Relaxed structures: Ge/Si0.1875Ge0.8125 on Si0.5Ge0.5(110)

Each layer is strained to the substrate's lattice, and an alloy is one quasirandom cell.

Bulk Si0.1875Ge0.8125, strained in its (110) plane (26 Ge and 6 Si atoms), relaxed in r2SCAN+rVV10:
32
Lattice="7.8362 0 0 0 11.082 0 0 0 7.9684" pbc="T T T"
Ge 3.917 0.02 0.996
Ge 7.835 0.036 0.965
Ge 1.96 4.172 1.013
Ge 5.878 4.172 0.96
Si 0.001 5.532 0.994
Si 3.918 5.548 0.967
Ge 1.957 9.697 0.985
Ge 5.878 9.697 0.992
Ge 0.025 1.407 2.985
Ge 3.892 1.409 2.985
Si 1.962 2.794 2.979
Ge 5.874 2.798 2.98
Ge 3.923 6.892 2.961
Ge 7.831 6.89 2.959
Ge 1.955 8.31 2.981
Ge 5.881 8.312 2.981
Ge 3.918 0.017 4.98
Ge 7.835 0.034 5.012
Ge 1.961 4.127 4.96
Ge 5.877 4.127 5.016
Ge 0.001 5.535 4.98
Ge 3.918 5.552 5.011
Ge 1.957 9.684 4.992
Ge 5.877 9.683 4.985
Ge 3.944 1.407 6.975
Si 7.812 1.407 6.976
Ge 1.933 2.768 6.979
Si 5.902 2.767 6.981
Ge 0.005 6.892 7
Si 3.914 6.892 7
Ge 1.986 8.284 6.981
Ge 5.851 8.282 6.982

A superlattice of the two layers (116 Ge and 12 Si atoms), relaxed in r2SCAN:
128
Lattice="7.8362 0 0 0 11.082 0 0 0 32.0748" pbc="T T T"
Ge 3.924 0.012 1.022
Ge 7.83 0.026 0.977
Ge 1.96 4.144 1.004
Ge 5.877 4.118 0.978
Ge 7.831 5.54 1.013
Ge 3.925 5.555 0.968
Ge 1.958 9.695 1.008
Ge 5.877 9.68 1.012
Ge 3.919 1.372 3.035
Ge 7.835 1.371 3.012
Ge 1.961 2.782 3.023
Ge 5.876 2.783 3.017
Ge 3.92 6.908 3.004
Ge 7.835 6.909 3.026
Ge 1.958 8.322 3.019
Ge 5.879 8.32 3.028
Ge 0.001 0.009 5.033
Ge 3.918 0.008 5.047
Ge 1.959 4.142 5.041
Ge 5.878 4.145 5.035
Ge 0.001 5.552 5.045
Ge 3.917 5.553 5.031
Ge 1.959 9.679 5.041
Ge 5.877 9.682 5.044
Ge 0 1.372 7.053
Ge 3.918 1.372 7.061
Ge 1.959 2.781 7.059
Ge 5.877 2.782 7.053
Ge 0 6.911 7.064
Ge 3.918 6.911 7.056
Ge 1.959 8.32 7.059
Ge 5.878 8.32 7.061
Ge 0 0.01 9.072
Ge 3.918 0.01 9.075
Ge 1.959 4.141 9.079
Ge 5.877 4.141 9.074
Ge 0 5.55 9.082
Ge 3.918 5.551 9.078
Ge 1.959 9.684 9.074
Ge 5.877 9.684 9.076
Ge 0 1.367 11.093
Ge 3.918 1.368 11.093
Ge 1.959 2.777 11.097
Ge 5.877 2.778 11.09
Ge 0 6.916 11.098
Ge 3.918 6.916 11.098
Ge 1.959 8.325 11.092
Ge 5.877 8.324 11.094
Ge 3.919 0.009 13.112
Ge 7.835 0.009 13.116
Ge 1.959 4.147 13.11
Ge 5.877 4.145 13.103
Ge 3.919 5.554 13.119
Ge 7.835 5.554 13.115
Ge 1.959 9.679 13.113
Ge 5.877 9.675 13.118
Ge 0.001 1.39 15.124
Ge 3.917 1.389 15.116
Ge 1.96 2.8 15.134
Ge 5.876 2.798 15.127
Ge 1.958 8.307 15.125
Ge 5.878 8.307 15.135
Ge 0.002 6.89 15.154
Ge 3.916 6.89 15.162
Ge 0.006 0.023 17.134
Ge 3.912 0.02 17.12
Ge 5.877 4.198 17.129
Si 0.006 5.544 17.128
Si 3.912 5.546 17.143
Ge 1.958 9.688 17.122
Ge 5.877 9.702 17.126
Ge 1.959 4.173 17.158
Ge 0.027 1.41 19.136
Ge 3.891 1.41 19.113
Si 1.96 2.795 19.12
Ge 5.875 2.796 19.125
Ge 3.921 6.896 19.119
Ge 7.833 6.896 19.096
Ge 1.957 8.312 19.124
Ge 5.879 8.315 19.115
Ge 3.918 0.022 21.114
Ge 1.961 4.128 21.101
Ge 0 5.536 21.117
Ge 1.958 9.689 21.133
Ge 5.877 9.686 21.122
Ge 7.834 0.037 21.16
Ge 5.877 4.126 21.161
Ge 3.919 5.551 21.161
Ge 3.944 1.41 23.114
Si 7.811 1.409 23.122
Ge 1.932 2.769 23.12
Si 5.903 2.768 23.126
Ge 0.005 6.895 23.136
Si 3.914 6.895 23.143
Ge 1.987 8.287 23.121
Ge 5.85 8.285 23.119
Ge 3.918 0.023 25.105
Ge 7.835 0.038 25.077
Ge 1.96 4.176 25.12
Ge 5.878 4.176 25.07
Si 0 5.535 25.096
Si 3.918 5.55 25.073
Ge 1.958 9.699 25.094
Ge 5.877 9.699 25.1
Ge 0.026 1.414 27.094
Ge 3.891 1.416 27.093
Si 1.961 2.8 27.084
Ge 5.874 2.802 27.091
Ge 3.923 6.891 27.063
Ge 7.831 6.889 27.062
Ge 1.955 8.31 27.089
Ge 5.881 8.312 27.087
Ge 0 0.036 29.116
Ge 3.917 0.021 29.086
Ge 1.961 4.124 29.07
Ge 5.877 4.126 29.132
Ge 0.001 5.534 29.084
Ge 3.917 5.552 29.112
Ge 1.958 9.69 29.098
Ge 5.877 9.693 29.086
Ge 3.945 1.394 31.095
Si 7.81 1.392 31.088
Ge 1.932 2.75 31.083
Si 5.903 2.751 31.09
Ge 0.003 6.915 31.083
Si 3.916 6.915 31.076
Ge 1.988 8.299 31.092
Ge 5.849 8.297 31.082
